Relaxed crystal structures

Ag2CoBr4 (I-42m), relaxed in r2SCAN+U+rVV10:
{"group": "I-42m", "cell": {"a": 6.003, "c": 11.318}, "sites": [["Ag", "4d", 0, 0.5, 0.25], ["Co", "2a", 0, 0, 0], ["Br", "8i", 0.2479, 0.2479, 0.1062]]}

CoBr2 (P-3m1), relaxed in r2SCAN+U+rVV10:
{"group": "P-3m1", "cell": {"a": 3.745, "c": 6.101}, "sites": [["Co", "1a", 0, 0, 0], ["Br", "2d", "1/3", "2/3", 0.2356]]}

Cs3CoBr5 (I4/mcm), relaxed in r2SCAN+U+rVV10:
{"group": "I4/mcm", "cell": {"a": 9.471, "c": 15.135}, "sites": [["Cs", "4a", 0, 0, 0.25], ["Cs", "8h", 0.6577, 0.1577, 0], ["Co", "4b", 0, 0.5, 0.25], ["Br", "4c", 0, 0, 0], ["Br", "16l", 0.1454, 0.6454, 0.1563]]}

CoNbBr6 (C2), relaxed in r2SCAN+U+rVV10:
{"group": "C2", "cell": {"a": 6.537, "b": 11.248, "c": 6.587, "beta": 109.78}, "sites": [["Nb", "2a", 0, 0.1667, 0], ["Co", "2a", 0, 0.8318, 0], ["Br", "4c", 0.225, -0.0004, 0.2447], ["Br", "4c", 0.2538, 0.3222, 0.2408], ["Br", "4c", 0.7535, 0.1732, 0.2361]]}

CoMoBr6 (P1), relaxed in r2SCAN+U+rVV10:
{"group": "P1", "cell": {"a": 6.432, "b": 6.473, "c": 6.499, "alpha": 80.46, "beta": 71.31, "gamma": 61.15}, "sites": [["Co", "1a", 0, 0, 0], ["Mo", "1a", 0.3422, 0.3448, 0.0005], ["Br", "1a", 0.0949, 0.324, 0.767], ["Br", "1a", 0.2427, 0.0252, 0.2371], ["Br", "1a", 0.3958, 0.6675, 0.7533], ["Br", "1a", 0.5884, 0.324, 0.2401], ["Br", "1a", 0.7434, 0.0244, 0.7601], ["Br", "1a", 0.9477, 0.6681, 0.2444]]}

CoNbBr6 (P1), relaxed in r2SCAN+U+rVV10:
{"group": "P1", "cell": {"a": 6.602, "b": 6.611, "c": 6.545, "alpha": 98.77, "beta": 101.41, "gamma": 120.17}, "sites": [["Nb", "1a", 0, 0, 0], ["Co", "1a", 0.458, 0.7848, 0.3792], ["Br", "1a", 0.4176, 0.1037, 0.2793], ["Br", "1a", 0.5825, 0.9245, 0.7795], ["Br", "1a", 0.0695, 0.3943, 0.2827], ["Br", "1a", 0.7853, 0.7738, 0.28], ["Br", "1a", 0.9069, 0.6054, 0.7981], ["Br", "1a", 0.2383, 0.2711, 0.8091]]}

LiCoTiBr6 (C2), relaxed in r2SCAN+U:
{"group": "C2", "cell": {"a": 6.613, "b": 11.337, "c": 6.846, "beta": 108.94}, "sites": [["Ti", "2a", 0, 0.1667, 0], ["Co", "2a", 0, 0.832, 0], ["Li", "2a", 0, 0.4999, 0], ["Br", "4c", 0.2313, 0.0001, 0.2283], ["Br", "4c", 0.2483, 0.3249, 0.2287], ["Br", "4c", 0.7482, 0.171, 0.2266]]}
